Relaxed structures: β-Al0.5In0.25Ga1.25O3/β-Al1.5In0.25Ga0.25O3 on β-Al1.5In0.25Ga0.25O3(010)

Each layer is strained to the substrate's lattice, and an alloy is one ordered cell. In a superlattice, the layers' middles were held while the interfaces relaxed.

Bulk beta-Al0.5In0.25Ga1.25O3, strained in its (010) plane (Al0.5In0.25Ga1.25O3), relaxed in r2SCAN:
{"group": "Pm", "cell": {"a": 5.719, "b": 3.08, "c": 12.101, "beta": 103.5}, "sites": [["Al", "1b", 0.2964, 0.5, 0.1501], ["Al", "1b", 0.6855, 0.5, 0.8429], ["Ga", "1a", 0.1997, 0, 0.9097], ["Ga", "1a", 0.324, 0, 0.6665], ["Ga", "1a", 0.7853, 0, 0.0819], ["Ga", "1b", 0.216, 0.5, 0.4166], ["Ga", "1b", 0.8065, 0.5, 0.6032], ["In", "1a", 0.6832, 0, 0.339], ["O", "1a", 0.1041, 0, 0.153], ["O", "1a", 0.2695, 0, 0.5021], ["O", "1a", 0.4459, 0, 0.8323], ["O", "1a", 0.5384, 0, 0.1576], ["O", "1a", 0.7581, 0, 0.5182], ["O", "1a", 0.8814, 0, 0.8357], ["O", "1b", 0.1225, 0.5, 0.6733], ["O", "1b", 0.2463, 0.5, 0.9944], ["O", "1b", 0.4113, 0.5, 0.3152], ["O", "1b", 0.5699, 0.5, 0.6829], ["O", "1b", 0.7393, 0.5, 0.9967], ["O", "1b", 0.9168, 0.5, 0.3287]]}

A superlattice of the two layers (28 Al, 21 Ga, 7 In and 84 O atoms), relaxed in r2SCAN:
140
Lattice="5.719 0 0 -2.8255 11.7665 0 0 0 21.2486" pbc="T T T"
Ga 4.256 0.961 0.013
O 0.165 1.778 0.025
O 2.632 1.86 0.028
In 2.93 4.02 0.032
O 0.134 5.986 0.048
O 0.137 9.767 0.004
O 2.707 9.889 0.026
Al -1.424 10.683 0.018
Al 1.282 1.744 1.544
Ga 2.917 7.117 1.507
O -1.172 7.911 1.484
O 1.321 8.043 1.484
Al 1.54 9.915 1.54
O -1.395 11.657 1.492
O 1.395 11.722 1.549
O 1.449 3.721 1.557
O 4.315 3.896 1.551
Ga 0.058 4.933 1.551
Ga 4.258 0.963 3.082
O 0.17 1.78 3.076
O 2.633 1.854 3.073
In 2.944 4.003 3.084
O 0.13 5.924 3.096
O 2.879 6.121 3.057
Ga -0.042 7.849 3.063
O 0.197 9.789 3.079
O 2.681 9.83 3.079
Ga -1.429 10.71 3.069
Al 1.271 1.766 4.619
O 1.462 3.709 4.619
O 4.314 3.868 4.619
Ga 0.058 4.901 4.619
Ga 2.908 7.098 4.619
O -1.202 7.922 4.619
O 1.33 8.036 4.619
Al 1.539 9.918 4.619
O -1.401 11.701 4.619
O 1.412 11.728 4.619
Ga 4.26 0.963 6.159
O 0.163 1.8 6.159
O 2.634 1.854 6.159
In 2.949 3.989 6.159
O 0.122 5.908 6.159
O 2.871 6.098 6.159
Ga -0.031 7.843 6.159
O 0.198 9.794 6.159
O 2.679 9.833 6.159
Ga -1.428 10.703 6.159
Al 1.271 1.759 7.698
O 1.456 3.705 7.694
O 4.313 3.862 7.697
Ga 0.054 4.899 7.69
Ga 2.906 7.1 7.703
O -1.205 7.929 7.702
O 1.329 8.037 7.7
Al 1.537 9.916 7.693
O -1.399 11.695 7.7
O 1.41 11.726 7.698
Ga 4.255 0.952 9.244
O 0.167 1.771 9.236
O 2.63 1.845 9.234
In 2.938 3.992 9.226
O 0.132 5.922 9.212
Ga -0.036 7.848 9.249
O 0.2 9.795 9.238
O 2.674 9.837 9.235
Ga -1.43 10.701 9.24
O 2.878 6.11 9.253
O 4.321 3.886 10.746
Al 1.276 1.732 10.77
O 1.446 3.703 10.758
Ga 0.062 4.925 10.75
Ga 2.916 7.115 10.795
O -1.175 7.914 10.817
O 1.321 8.043 10.816
Al 1.533 9.928 10.767
O -1.391 11.65 10.81
O 1.399 11.748 10.808
O 0.133 5.984 12.248
Al 4.257 0.955 12.279
O 0.126 1.731 12.27
O 2.681 1.828 12.268
In 2.941 4.001 12.265
O 2.873 6.13 12.348
Al -0.005 7.864 12.298
O 0.141 9.766 12.288
O 2.711 9.877 12.27
Al -1.424 10.674 12.277
O 4.216 0.007 13.771
Al 1.279 1.708 13.771
O 1.432 3.7 13.765
O 4.33 3.89 13.777
Ga 0.06 4.946 13.759
Al 2.928 7.143 13.788
O -1.183 7.866 13.775
O 1.355 8.024 13.769
Al 1.525 9.935 13.765
O -1.387 11.608 13.772
Al 4.251 0.947 15.266
O 0.13 1.704 15.266
O 2.676 1.828 15.266
In 2.918 4.03 15.266
O 0.146 5.991 15.266
O 2.882 6.191 15.266
Al -0.015 7.86 15.266
O 0.14 9.755 15.266
O 2.705 9.88 15.266
Al -1.426 10.669 15.266
O 4.211 0.003 16.762
Al 1.283 1.7 16.762
O 1.425 3.702 16.762
O 4.318 3.899 16.762
Ga 0.053 4.945 16.762
Al 2.926 7.14 16.762
O -1.185 7.866 16.762
O 1.354 8.024 16.762
Al 1.525 9.929 16.762
O -1.383 11.601 16.762
Al 4.252 0.958 18.247
O 2.881 6.193 18.248
O 0.131 1.714 18.26
O 2.677 1.834 18.265
In 2.924 4.036 18.267
O 0.144 5.987 18.269
Al -0.018 7.857 18.255
O 0.137 9.749 18.259
O 2.711 9.868 18.262
Al -1.425 10.675 18.267
Al 2.93 7.14 19.738
O 1.387 11.744 19.709
Al 1.284 1.72 19.755
O 1.434 3.716 19.762
O 4.323 3.897 19.769
Ga 0.056 4.95 19.78
O -1.18 7.86 19.757
O 1.357 8.022 19.766
Al 1.528 9.922 19.765
O -1.392 11.616 19.765
O 2.874 6.143 21.192
Al -0.009 7.866 21.243
